Relaxed point defects in InP (F-43m)

Each is one defect in a periodic cell, named by the atoms that it adds and removes. Nearby atoms may have rearranged, and its site needn't be the most stable one. Unless it was free, the lattice is the bulk crystal's, which may come from another functional.

One interstitial I atom (IIn27P27, charge -1), relaxed in r2SCAN+rVV10:
55
Lattice="-8.8286 0 8.8286 0 8.8286 8.8286 -8.8286 8.8286 0" pbc="T T T"
In -2.904 2.9 0.041
In -5.958 5.924 0.041
In -0.166 0.147 0.168
In -2.788 0.131 2.791
In -0.062 2.875 2.888
In -2.937 5.869 2.941
In -5.89 8.827 2.942
P -4.417 4.396 4.419
P -7.364 7.342 4.409
P -10.282 10.307 4.425
In -11.731 5.918 5.821
In -5.885 0.064 5.9
In -5.889 5.882 5.884
In -8.831 8.827 5.883
In -2.942 8.825 5.894
In -11.77 11.753 5.878
In -5.896 11.756 5.879
In -8.878 14.74 5.964
P -7.352 4.396 7.358
P -10.278 7.344 7.359
P -4.411 7.338 7.364
P -13.219 10.291 7.383
P -7.36 10.272 7.365
P -10.318 13.192 7.385
In -8.828 5.871 8.838
In -11.767 8.791 8.833
In -5.88 8.825 8.834
In -8.835 11.73 8.842
In -14.721 11.754 8.834
In -11.776 14.691 8.832
P -10.302 4.402 10.299
P -13.243 7.346 10.32
P -7.347 7.34 10.293
P -10.293 10.245 10.311
P -16.177 10.313 10.325
P -4.417 10.312 10.277
P -13.22 13.193 10.292
P -7.374 13.199 10.317
P -10.306 16.129 10.299
In -14.65 14.728 11.737
In -8.818 8.788 11.783
In -11.758 11.732 11.771
In -5.876 11.753 11.768
In -8.832 14.695 11.768
P -12.987 16.404 12.998
P -16.335 13.102 13.106
P -13.237 10.273 13.243
P -7.366 10.291 13.234
P -10.28 13.2 13.229
P -10.314 7.343 13.251
In -8.829 11.754 14.725
I -14.754 14.924 14.694
P -10.328 10.318 16.182
P -13.123 13.135 16.308
P -16.447 16.417 16.457

One interstitial I atom (IIn27P27, charge +1), loosely relaxed in r2SCAN+rVV10:
55
Lattice="-8.8286 0 8.8286 0 8.8286 8.8286 -8.8286 8.8286 0" pbc="T T T"
In -5.823 2.929 2.937
In -8.782 5.873 2.944
In -11.508 9.01 2.919
P -4.361 4.394 4.412
P -7.324 7.345 4.417
P -10.135 10.405 4.471
P -7.999 12.56 4.913
In -5.827 5.888 5.864
In -14.691 8.814 5.876
In -8.811 8.775 5.898
In -11.766 11.743 5.895
In -0.269 5.848 6.069
In -5.894 11.483 6.061
P -7.312 4.407 7.307
P -10.307 7.339 7.356
P -4.355 7.338 7.355
P -13.211 10.252 7.355
P -7.413 10.155 7.507
P -10.376 13.126 7.515
In -5.843 2.957 8.755
In -8.774 5.881 8.753
In -17.598 8.811 8.804
In -5.799 8.838 8.818
In -11.71 14.723 8.843
In -5.889 14.664 8.8
In -11.757 8.806 8.856
In -8.828 11.707 8.941
P -10.288 4.455 10.22
P -7.343 7.392 10.217
P -16.099 10.284 10.233
P -13.145 13.184 10.247
P -13.252 7.312 10.274
P -4.332 10.296 10.302
P -7.325 13.206 10.317
P -10.222 16.193 10.302
P -10.311 10.233 10.384
In -5.26 6.447 11.16
In -8.801 2.945 11.531
In -11.761 5.874 11.745
In -14.698 8.8 11.754
In -8.761 8.795 11.805
In -11.748 11.765 11.837
P -10.277 7.312 13.225
P -13.246 10.259 13.246
P -7.302 10.281 13.233
P -10.249 13.226 13.249
P -12.961 16.394 13.222
I -15.105 14.347 13.484
In -11.726 8.816 14.695
In -8.79 11.738 14.702
In -11.737 14.666 14.71
P -10.255 10.273 16.172
P -13.243 13.161 16.165
P -16.205 16.13 16.159
In -11.737 11.758 17.617

One interstitial I atom (IIn27P27, atomic moments summing to 0.5 μB), loosely relaxed in r2SCAN+rVV10:
55
Lattice="-8.8286 0 8.8286 0 8.8286 8.8286 -8.8286 8.8286 0" pbc="T T T"
In -2.928 5.848 2.927
In -5.881 8.795 2.949
In -5.79 2.82 2.976
P -10.256 10.246 4.347
P -4.396 4.369 4.403
P -7.346 7.303 4.394
In -11.801 11.641 5.79
In -5.874 5.847 5.876
In -8.817 8.797 5.858
In -2.947 8.794 5.882
In -5.876 11.757 5.881
In -8.996 14.49 5.902
In -6.616 0.978 6.61
P -7.34 4.37 7.345
P -10.286 7.304 7.322
P -7.325 10.239 7.334
P -4.389 7.304 7.351
P -10.384 12.997 7.361
P -13.174 10.375 7.464
P -7.956 15.677 7.946
In -8.699 0.324 8.697
In -8.812 5.86 8.816
In -11.8 8.716 8.805
In -5.851 8.797 8.824
In -8.833 11.635 8.842
In -11.672 14.688 8.765
In -14.591 11.91 8.93
In -5.907 14.505 8.989
P -10.069 16.178 10.07
P -10.282 4.385 10.29
P -13.277 7.284 10.302
P -7.317 7.305 10.293
P -10.3 10.139 10.305
P -4.344 10.248 10.268
P -13.091 13.28 10.33
P -16.085 10.387 10.356
P -7.356 13.008 10.389
In -11.562 17.586 11.567
In -11.733 11.665 11.736
In -14.617 14.695 11.73
In -8.769 14.69 11.678
In -8.803 8.716 11.805
In -17.624 11.786 11.795
P -13.019 16.169 13.014
P -10.335 13.286 13.097
P -13.231 10.269 13.235
P -7.478 10.391 13.174
P -16.16 13.242 13.233
P -10.3 7.282 13.28
In -8.941 11.918 14.602
In -11.738 14.705 14.619
I -14.9 16.025 14.874
P -10.363 10.389 16.095
P -13.23 13.248 16.166
In -11.798 11.794 17.634
